Relaxed structures: Im-3m Na(110) on Pm-3m NdZn(110)

6 cells of Na(110) on 4 of NdZn(110), with [1-1-1] along [001]; the film is strained by +0.8% and +0.8% in the plane and −0.4% along its normal. The learned potential PET-MAD placed the film on the substrate, for up to three pairs of terminations. DFT then relaxed up to 6 Å on each side of the interface, with the rest of the substrate held and the rest of the film rigid, and the same atoms of each slab alone.

The interface (Na24Nd20Zn20), relaxed in r2SCAN+rVV10:
64
Lattice="7.3038 0 0 0 10.3292 0 0 0 35.84" pbc="T T F"
Nd 0 5.149 6.688
Nd 3.652 5.149 6.688
Nd 0 10.313 6.688
Nd 3.652 10.313 6.688
Zn 1.83 2.565 6.972
Zn 5.482 2.565 6.972
Zn 1.83 7.73 6.972
Zn 5.482 7.73 6.972
Zn 1.833 0.005 9.234
Zn 5.485 0.005 9.234
Zn 1.833 5.169 9.234
Zn 5.485 5.169 9.234
Nd 3.651 2.583 9.531
Nd 7.303 2.583 9.531
Nd 3.651 7.747 9.531
Nd 7.303 7.747 9.531
Nd 0 0 12.113
Nd 3.652 0 12.113
Zn 1.826 2.582 12.113
Zn 5.478 2.582 12.113
Nd 0 5.165 12.113
Nd 3.652 5.165 12.113
Zn 1.826 7.747 12.113
Zn 5.478 7.747 12.113
Zn 1.855 0.01 14.68
Zn 5.455 0.008 14.679
Nd 0 2.563 14.681
Nd 3.652 2.599 14.665
Zn 1.804 5.153 14.686
Zn 5.492 5.155 14.685
Nd 3.65 7.728 14.684
Nd 0 7.761 14.686
Nd 0.02 0.124 17.201
Zn 2.038 2.575 17.205
Zn 5.265 2.579 17.207
Nd 7.282 5.029 17.219
Nd 3.631 5.304 17.22
Nd 3.672 10.181 17.217
Zn 1.543 7.739 17.312
Zn 5.756 7.74 17.304
Na 3.654 2.547 19.95
Na 0.003 2.543 19.98
Na 5.804 9.307 20.332
Na 5.206 6.021 20.4
Na 1.516 6.056 20.375
Na 2.105 9.347 20.367
Na 1.121 0.832 23.227
Na 4.778 0.819 23.201
Na 2.539 4.215 23.223
Na 6.197 4.203 23.241
Na -0.001 7.686 23.331
Na 3.652 7.687 23.304
Na 0.002 2.516 26.192
Na 3.654 2.516 26.192
Na 1.219 5.959 26.192
Na 4.871 5.959 26.192
Na 2.437 9.402 26.192
Na 6.089 9.402 26.192
Na 1.22 0.799 29.134
Na 4.872 0.799 29.134
Na 2.437 4.242 29.134
Na 6.089 4.242 29.134
Na 0.002 7.685 29.134
Na 3.654 7.685 29.134

The strained slab of Im-3m Na(110) alone (Na24), relaxed in r2SCAN+rVV10:
24
Lattice="7.3038 0 0 0 10.3292 0 0 0 22.4" pbc="T T F"
Na 1.241 5.971 6.821
Na 4.894 5.97 6.823
Na 0.033 2.526 6.852
Na 3.684 2.524 6.862
Na 2.448 9.41 6.851
Na 6.098 9.412 6.864
Na 1.232 0.792 9.724
Na 4.883 0.807 9.743
Na 2.438 4.216 9.709
Na 6.092 4.244 9.731
Na 0.004 7.679 9.725
Na 3.646 7.68 9.723
Na 0.002 2.509 12.636
Na 3.654 2.509 12.636
Na 1.22 5.952 12.636
Na 4.871 5.952 12.636
Na 2.437 9.395 12.636
Na 6.089 9.395 12.636
Na 1.22 0.791 15.579
Na 4.872 0.791 15.579
Na 2.437 4.235 15.579
Na 6.089 4.235 15.579
Na 0.003 7.678 15.579
Na 3.654 7.678 15.579
